Relaxed surfaces of LiO2Al7N6 (Pbam)

Miller indices refer to the conventional cell with roughly a = 5.0 Å, b = 43.0 Å, c = 3.1 Å. A slab's termination, or an adsorbate's site, needn't be the most stable one. Unless it was free, the lattice is the bulk crystal's, which may come from another functional.

A (100) slab (84 Al, 12 Li, 72 N and 24 O atoms), relaxed in r2SCAN with the first 96 atoms held:
192
Lattice="3.0887 0 0 0 43.0324 0 0 0 29.5548" pbc="T T F"
O 0 23.42 11.92
Li 1.544 0.913 11.999
Al 0 3.568 12.032
Al 1.544 6.262 12.04
Al 0 8.959 12.039
Al 1.544 11.656 12.039
Al 0 14.354 12.039
Al 1.544 17.053 12.04
Al 0 19.723 11.962
N 1.544 25.986 11.96
N 0 28.683 11.959
N 1.544 31.38 11.959
N 0 34.077 11.959
N 1.544 36.775 11.959
N 0 39.478 11.957
O 1.544 42.005 12.138
O 1.544 20.489 12.448
Al 1.544 27.778 12.546
Al 0 30.475 12.547
Al 1.544 33.173 12.547
Al 0 35.87 12.547
Al 1.544 38.569 12.546
N 1.544 4.47 12.626
N 0 7.167 12.627
N 1.544 9.864 12.627
N 0 12.561 12.627
N 1.544 15.259 12.627
N 0 17.962 12.629
Li 1.544 22.43 12.587
Al 0 25.084 12.554
Al 0 41.239 12.624
O 0 1.903 12.666
Al 0 1.793 14.447
N 0 25.071 14.442
N 1.544 27.773 14.443
N 0 30.471 14.443
N 1.544 33.169 14.443
N 0 35.866 14.443
N 1.544 38.563 14.444
O 0 41.129 14.404
Al 1.544 4.463 14.524
Al 0 7.162 14.524
Al 1.544 9.86 14.524
Al 0 12.557 14.524
Al 1.544 15.254 14.524
Al 0 17.948 14.517
Li 1.544 20.603 14.483
O 1.544 22.543 14.622
O 1.544 1.027 14.933
Al 1.544 25.98 15.03
Al 0 28.678 15.031
Al 1.544 31.376 15.031
Al 0 34.073 15.031
Al 1.544 36.77 15.031
Al 0 39.465 15.038
N 0 3.555 15.113
N 1.544 6.257 15.112
N 0 8.955 15.111
N 1.544 11.653 15.111
N 0 14.349 15.112
N 1.544 17.047 15.11
Al 0 23.309 15.108
Li 1.544 42.119 15.071
O 0 19.613 15.15
Al 0 19.723 16.931
O 0 23.42 16.889
N 1.544 25.986 16.929
N 0 28.683 16.928
N 1.544 31.38 16.928
N 0 34.077 16.928
N 1.544 36.775 16.928
N 0 39.478 16.926
Li 1.544 0.913 16.968
Al 0 3.568 17.001
Al 1.544 6.262 17.009
Al 0 8.959 17.008
Al 1.544 11.656 17.008
Al 0 14.354 17.008
Al 1.544 17.053 17.009
O 1.544 42.005 17.106
O 1.544 20.489 17.417
Al 0 25.084 17.523
Al 1.544 27.778 17.515
Al 0 30.475 17.516
Al 1.544 33.173 17.516
Al 0 35.87 17.515
Al 1.544 38.569 17.515
O 0 1.903 17.635
N 1.544 4.47 17.595
N 0 7.167 17.596
N 1.544 9.864 17.596
N 0 12.561 17.596
N 1.544 15.259 17.596
N 0 17.962 17.598
Li 1.544 22.43 17.556
Al 0 41.239 17.593
Al 0 8.907 6.921
Al 0 3.423 6.973
Li 1.544 0.744 7.127
Al 1.544 11.633 7.128
Al 0 14.255 7.091
O 1.544 41.743 7.175
Al 1.544 6.193 7.363
Al 1.544 17.052 7.397
N 1.544 4.389 7.62
N 0 7.131 7.645
N 1.544 9.822 7.584
N 1.544 15.168 7.566
O 0 1.788 7.7
N 0 12.492 7.692
N 0 17.828 7.67
Al 0 41.225 7.844
Al 0 1.728 9.504
Al 1.544 9.836 9.537
Al 0 17.973 9.526
N 1.544 38.684 9.473
O 0 41.209 9.542
Al 1.544 4.384 9.575
Al 0 7.163 9.607
Al 0 12.528 9.613
Al 1.544 15.237 9.575
Li 1.544 20.661 9.632
N 0 25.043 9.641
N 1.544 27.768 9.645
N 0 30.489 9.646
N 0 35.936 9.632
N 1.544 33.215 9.651
O 1.544 22.448 9.755
Al 1.544 36.869 9.93
O 1.544 0.994 9.957
Al 1.544 25.964 10
Al 0 28.687 10.005
Al 1.544 31.408 10.003
Al 0 34.135 10.016
N 0 3.512 10.126
N 1.544 6.224 10.079
N 0 8.942 10.111
N 1.544 11.615 10.123
N 0 14.321 10.11
N 1.544 17.017 10.104
Al 0 23.273 10.118
Al 0 39.411 10.068
O 0 19.59 10.183
Li 1.544 42.049 10.243
Li 1.544 20.533 19.312
Al 0 1.757 19.437
N 0 25.028 19.429
N 0 30.458 19.444
N 1.544 33.131 19.432
N 0 35.837 19.445
O 0 41.106 19.372
Al 0 7.17 19.55
Al 0 12.619 19.539
Al 0 17.895 19.486
N 1.544 27.74 19.476
N 1.544 38.533 19.45
Al 1.544 4.448 19.555
Al 1.544 9.891 19.551
Al 1.544 15.353 19.625
O 1.544 22.51 19.598
O 1.544 0.932 19.8
N 0 3.527 19.913
N 1.544 6.252 19.91
N 0 8.972 19.908
N 1.544 11.699 19.904
N 0 14.42 19.922
Al 0 28.679 19.947
Al 0 34.045 19.942
Li 1.544 42.177 19.922
O 0 19.693 20.013
Al 1.544 25.901 19.98
Al 1.544 31.352 20.018
Al 1.544 36.753 19.98
Al 0 39.49 20.029
N 1.544 17.168 20.082
Al 0 23.244 20.051
Al 0 19.709 21.711
O 0 23.304 21.855
N 1.544 25.905 21.935
N 0 28.647 21.91
N 0 34.008 21.863
N 0 39.344 21.885
N 1.544 31.338 21.971
N 1.544 36.684 21.989
Al 1.544 27.709 22.192
Al 1.544 38.568 22.158
O 1.544 20.226 22.379
Li 1.544 22.26 22.428
Al 1.544 33.149 22.427
Al 0 35.771 22.464
Al 0 24.939 22.582
Al 0 30.423 22.633

A (100) slab (84 Al, 12 Li, 72 N and 24 O atoms), relaxed in r2SCAN with the first 96 atoms held:
192
Lattice="3.0887 0 0 0 43.0324 0 0 0 29.5548" pbc="T T F"
O 0 23.42 11.92
Li 1.544 0.913 11.999
Al 0 3.568 12.032
Al 1.544 6.262 12.04
Al 0 8.959 12.039
Al 1.544 11.656 12.039
Al 0 14.354 12.039
Al 1.544 17.053 12.04
Al 0 19.723 11.962
N 1.544 25.986 11.96
N 0 28.683 11.959
N 1.544 31.38 11.959
N 0 34.077 11.959
N 1.544 36.775 11.959
N 0 39.478 11.957
O 1.544 42.005 12.138
O 1.544 20.489 12.448
Al 1.544 27.778 12.546
Al 0 30.475 12.547
Al 1.544 33.173 12.547
Al 0 35.87 12.547
Al 1.544 38.569 12.546
N 1.544 4.47 12.626
N 0 7.167 12.627
N 1.544 9.864 12.627
N 0 12.561 12.627
N 1.544 15.259 12.627
N 0 17.962 12.629
Li 1.544 22.43 12.587
Al 0 25.084 12.554
Al 0 41.239 12.624
O 0 1.903 12.666
Al 0 1.793 14.447
N 0 25.071 14.442
N 1.544 27.773 14.443
N 0 30.471 14.443
N 1.544 33.169 14.443
N 0 35.866 14.443
N 1.544 38.563 14.444
O 0 41.129 14.404
Al 1.544 4.463 14.524
Al 0 7.162 14.524
Al 1.544 9.86 14.524
Al 0 12.557 14.524
Al 1.544 15.254 14.524
Al 0 17.948 14.517
Li 1.544 20.603 14.483
O 1.544 22.543 14.622
O 1.544 1.027 14.933
Al 1.544 25.98 15.03
Al 0 28.678 15.031
Al 1.544 31.376 15.031
Al 0 34.073 15.031
Al 1.544 36.77 15.031
Al 0 39.465 15.038
N 0 3.555 15.113
N 1.544 6.257 15.112
N 0 8.955 15.111
N 1.544 11.653 15.111
N 0 14.349 15.112
N 1.544 17.047 15.11
Al 0 23.309 15.108
Li 1.544 42.119 15.071
O 0 19.613 15.15
Al 0 19.723 16.931
O 0 23.42 16.889
N 1.544 25.986 16.929
N 0 28.683 16.928
N 1.544 31.38 16.928
N 0 34.077 16.928
N 1.544 36.775 16.928
N 0 39.478 16.926
Li 1.544 0.913 16.968
Al 0 3.568 17.001
Al 1.544 6.262 17.009
Al 0 8.959 17.008
Al 1.544 11.656 17.008
Al 0 14.354 17.008
Al 1.544 17.053 17.009
O 1.544 42.005 17.106
O 1.544 20.489 17.417
Al 0 25.084 17.523
Al 1.544 27.778 17.515
Al 0 30.475 17.516
Al 1.544 33.173 17.516
Al 0 35.87 17.515
Al 1.544 38.569 17.515
O 0 1.903 17.635
N 1.544 4.47 17.595
N 0 7.167 17.596
N 1.544 9.864 17.596
N 0 12.561 17.596
N 1.544 15.259 17.596
N 0 17.962 17.598
Li 1.544 22.43 17.556
Al 0 41.239 17.593
Al 0 3.427 6.943
Al 1.544 11.478 6.9
Al 0 9.003 6.998
Li 1.544 0.767 7.113
O 1.544 41.759 7.176
Al 1.544 6.187 7.379
Al 0 14.245 7.427
Al 1.544 17.07 7.399
N 1.544 4.387 7.626
N 0 7.153 7.576
N 0 12.448 7.595
N 1.544 15.191 7.579
O 0 1.795 7.698
N 1.544 9.777 7.722
N 0 17.836 7.673
Al 0 41.247 7.845
Al 0 1.733 9.498
Al 0 12.454 9.547
Al 0 17.99 9.529
N 1.544 38.68 9.478
O 0 41.209 9.542
Al 1.544 4.378 9.566
Al 0 7.171 9.584
Al 1.544 9.818 9.591
Al 1.544 15.259 9.62
Li 1.544 20.683 9.645
N 0 25.048 9.633
N 1.544 27.769 9.645
N 0 30.487 9.646
N 1.544 33.21 9.648
N 0 35.933 9.629
O 1.544 22.455 9.757
Al 1.544 36.862 9.932
O 1.544 0.997 9.957
N 0 14.301 10.042
Al 1.544 25.966 9.991
Al 0 28.686 10
Al 1.544 31.405 9.998
Al 0 34.131 10.003
N 0 3.515 10.131
N 1.544 6.23 10.052
N 0 8.928 10.147
N 1.544 11.614 10.132
N 1.544 17.029 10.107
Al 0 23.288 10.118
Al 0 39.409 10.064
O 0 19.597 10.182
Li 1.544 42.054 10.24
Li 1.544 20.538 19.315
Al 0 1.772 19.437
N 0 25.031 19.424
N 0 30.444 19.408
N 1.544 33.131 19.423
N 1.544 38.545 19.448
O 0 41.113 19.373
Al 0 17.893 19.491
N 1.544 27.746 19.503
N 0 35.817 19.513
Al 1.544 4.45 19.564
Al 0 7.17 19.554
Al 1.544 9.889 19.557
Al 0 12.615 19.551
Al 1.544 15.346 19.623
O 1.544 22.513 19.598
O 1.544 0.938 19.798
N 0 3.532 19.921
N 1.544 6.253 19.91
N 0 8.971 19.909
N 1.544 11.694 19.907
N 0 14.417 19.926
Al 1.544 36.775 19.935
Li 1.544 42.2 19.91
O 0 19.693 20.013
Al 1.544 25.894 19.989
Al 0 28.687 19.971
Al 1.544 31.334 19.964
Al 0 33.97 20.008
Al 0 39.506 20.026
N 1.544 17.163 20.077
Al 0 23.249 20.057
Al 0 19.731 21.71
N 1.544 31.293 21.832
O 0 23.311 21.857
N 1.544 25.904 21.929
N 0 39.352 21.882
N 0 28.669 21.979
N 0 33.964 21.959
N 1.544 36.707 21.975
Al 0 35.761 22.128
Al 1.544 27.703 22.176
Al 1.544 38.587 22.155
O 1.544 20.243 22.379
Li 1.544 22.284 22.442
Al 0 24.943 22.611
Al 0 30.519 22.557
Al 1.544 32.995 22.655

A (011) slab (112 Al, 16 Li, 96 N and 32 O atoms), relaxed in r2SCAN with the first 96 atoms held:
256
Lattice="4.9689 0 0 0 43.1431 0 0 0 26.7031" pbc="T T F"
Al 0.989 28.163 11.072
N 4.061 28.167 11.072
N 1.576 29.951 11.2
Al 3.473 29.955 11.201
Al 1.496 9.282 11.265
N 3.393 9.286 11.265
N 0.908 11.07 11.393
Al 3.98 11.074 11.394
Al 0.989 33.544 11.458
N 4.061 33.548 11.458
N 1.576 35.331 11.586
Al 3.473 35.336 11.587
Al 1.495 14.662 11.651
N 3.392 14.667 11.652
N 0.909 16.45 11.78
Al 3.98 16.456 11.78
Al 0.981 38.921 11.844
N 4.062 38.934 11.845
O 3.571 19.884 12.026
Li 1.536 19.997 12.034
O 1.615 40.581 11.963
Al 3.396 40.691 11.971
Al 1.573 1.125 12.228
O 3.354 1.235 12.236
Li 3.433 21.819 12.165
O 1.398 21.932 12.173
N 0.907 2.882 12.354
Al 3.987 2.895 12.355
Al 0.989 25.36 12.419
N 4.06 25.366 12.419
N 1.576 27.149 12.547
Al 3.474 27.154 12.548
Al 1.496 6.481 12.612
N 3.392 6.485 12.613
N 0.908 8.269 12.741
Al 3.98 8.273 12.741
Al 0.988 30.743 12.805
N 4.061 30.746 12.806
N 1.576 32.531 12.934
Al 3.473 32.535 12.934
Al 1.496 11.861 12.998
N 3.393 11.865 12.999
N 0.908 13.649 13.127
Al 3.98 13.654 13.127
Al 0.989 36.123 13.192
N 4.061 36.128 13.192
N 1.575 37.911 13.32
Al 3.474 37.917 13.32
Al 1.503 17.239 13.384
N 3.391 17.252 13.385
O 0.869 18.899 13.504
Al 4.058 19.009 13.512
O 3.882 41.345 13.566
Li 0.948 41.458 13.575
Li 4.021 0.137 13.705
O 1.087 0.25 13.713
Al 0.911 22.586 13.768
O 4.1 22.696 13.776
N 1.578 24.343 13.894
Al 3.466 24.356 13.895
Al 1.495 3.678 13.959
N 3.394 3.684 13.96
N 0.908 5.467 14.088
Al 3.98 5.472 14.088
Al 0.989 27.942 14.153
N 4.061 27.946 14.153
Al 1.496 9.061 14.346
N 3.393 9.064 14.346
N 1.576 29.73 14.281
Al 3.473 29.734 14.281
N 0.908 10.849 14.474
Al 3.98 10.852 14.474
Al 0.989 33.322 14.539
N 4.061 33.326 14.539
Al 1.495 14.441 14.732
N 3.392 14.446 14.732
N 1.576 35.11 14.667
Al 3.473 35.115 14.668
N 0.909 16.229 14.86
Al 3.98 16.235 14.861
Al 0.981 38.7 14.925
N 4.062 38.713 14.926
O 1.615 40.36 15.044
O 3.571 19.663 15.107
Li 1.536 19.776 15.115
Al 3.396 40.47 15.052
Li 3.433 21.598 15.246
Al 1.573 0.904 15.309
O 3.354 1.014 15.317
O 1.398 21.711 15.254
N 0.907 2.661 15.435
Al 3.987 2.674 15.436
Al 0.989 25.139 15.5
N 4.06 25.145 15.5
N 1.576 26.928 15.628
Al 3.474 26.933 15.629
N 4.097 36.609 7.026
Al 0.888 36.761 7.201
N 1.623 38.375 7.186
Al 3.392 38.241 7.336
O 4.105 23.175 7.487
Li 0.901 42.005 7.468
Li 4.068 0.484 7.582
O 4.009 41.81 7.563
O 0.96 0.663 7.701
N 1.583 24.78 7.733
N 3.347 4.124 7.822
N 0.871 5.898 7.931
Al 0.803 23.193 7.871
Al 3.333 24.653 7.918
Al 1.577 4.231 7.984
N 4.096 28.406 7.99
Al 4.073 5.726 8.086
N 1.616 30.189 8.123
N 3.352 9.512 8.188
Al 0.894 28.556 8.167
N 0.869 11.291 8.314
Al 3.385 30.036 8.276
Al 1.585 9.645 8.361
N 4.083 33.768 8.387
N 1.595 35.548 8.45
Al 3.5 35.521 8.388
Al 4.071 11.126 8.47
N 3.354 14.897 8.575
Al 0.873 33.877 8.565
N 0.867 16.676 8.711
Al 0.99 39.206 8.717
Al 1.587 15.041 8.755
N 4.079 39.151 8.786
Al 4.067 16.524 8.869
O 1.648 40.805 8.931
Al 3.421 40.955 8.89
Al 1.548 1.319 9.137
Li 1.626 20.182 9.069
O 3.451 20.162 9.097
Li 3.44 21.914 9.052
O 1.35 22.147 9.121
O 3.321 1.463 9.2
Al 3.978 3.079 9.219
N 0.89 3.122 9.291
Al 0.991 25.617 9.295
N 4.061 25.593 9.308
N 1.585 27.381 9.433
Al 3.483 27.395 9.407
Al 1.487 6.704 9.466
N 3.384 6.711 9.517
N 0.898 8.494 9.643
Al 3.97 8.483 9.596
Al 0.998 30.989 9.676
N 4.071 30.977 9.715
N 1.591 32.76 9.844
Al 3.486 32.784 9.793
Al 1.485 12.097 9.857
N 3.382 12.091 9.903
N 0.898 13.871 10.03
Al 3.969 13.878 9.984
N 4.054 36.329 10.104
Al 0.981 36.375 10.109
Al 3.474 38.135 10.231
Al 1.492 17.49 10.257
N 3.378 17.466 10.305
N 1.574 38.131 10.254
O 0.851 19.122 10.443
Al 4.036 19.254 10.399
Li 0.934 41.716 10.439
O 3.902 41.555 10.545
Li 4.034 0.34 10.561
O 1.067 0.485 10.689
Al 0.898 22.808 10.727
O 4.094 22.96 10.659
N 1.567 24.587 10.796
Al 3.453 24.594 10.836
Al 1.499 3.904 10.874
N 3.397 3.911 10.9
N 0.913 5.712 11.016
Al 3.984 5.683 11
N 3.394 6.241 15.724
Al 1.491 6.265 15.675
N 0.911 8.052 15.846
Al 3.977 8.051 15.812
Al 0.994 30.52 15.887
N 4.059 30.511 15.905
N 1.57 32.322 16.044
Al 3.47 32.285 16.004
Al 1.494 11.641 16.071
N 3.397 11.628 16.101
N 0.913 13.439 16.232
Al 3.979 13.427 16.195
Al 1.008 35.866 16.32
N 4.081 35.909 16.301
Al 1.516 17.004 16.44
N 1.593 37.702 16.438
Al 3.491 37.671 16.426
N 3.403 17.009 16.487
Al 4.071 18.788 16.549
O 0.875 18.637 16.627
Li 0.94 41.248 16.631
O 3.868 41.163 16.646
O 4.12 22.472 16.839
Li 4.029 43.039 16.754
O 1.1 43.125 16.782
Al 0.935 22.34 16.878
N 1.592 24.129 16.976
Al 3.478 24.102 17.018
N 3.377 3.427 17.089
Al 1.477 3.47 17.076
N 0.895 5.229 17.204
Al 3.966 5.243 17.234
Al 1.001 27.705 17.293
N 4.073 27.716 17.258
N 1.588 29.5 17.384
Al 3.483 29.477 17.428
Al 1.484 8.846 17.492
N 3.381 8.829 17.46
N 0.899 10.625 17.586
Al 3.97 10.611 17.619
Al 3.358 34.78 17.56
Al 1.018 33.148 17.735
N 4.082 33.111 17.683
N 1.601 34.902 17.747
N 3.387 14.214 17.847
Al 0.876 38.61 17.839
Al 1.49 14.214 17.88
Al 3.321 40.1 17.91
N 0.91 16.011 17.976
Al 3.981 15.981 17.983
N 4.087 38.512 18.011
Al 1.649 0.841 18.191
O 3.618 19.45 18.158
Li 1.531 19.687 18.223
O 1.519 21.44 18.188
Li 3.344 21.413 18.209
O 1.628 40.14 18.214
Al 4.098 2.316 18.333
Al 0.901 25.063 18.411
O 3.342 0.752 18.484
N 0.884 2.4 18.52
Al 3.38 26.54 18.525
Al 1.593 6.214 18.618
N 4.102 24.91 18.573
Al 4.072 7.677 18.729
N 1.613 26.694 18.711
N 3.357 6.023 18.794
Al 0.899 30.456 18.808
N 0.87 7.82 18.915
Al 3.371 31.914 18.931
Al 1.594 11.587 19.009
N 4.103 30.29 18.974
Al 4.081 13.05 19.113
N 1.613 32.072 19.118
N 3.359 11.411 19.176
N 0.877 13.206 19.306
Al 1.641 16.955 19.358
Al 4.171 18.405 19.404
N 3.39 16.818 19.55
O 0.866 18.428 19.799
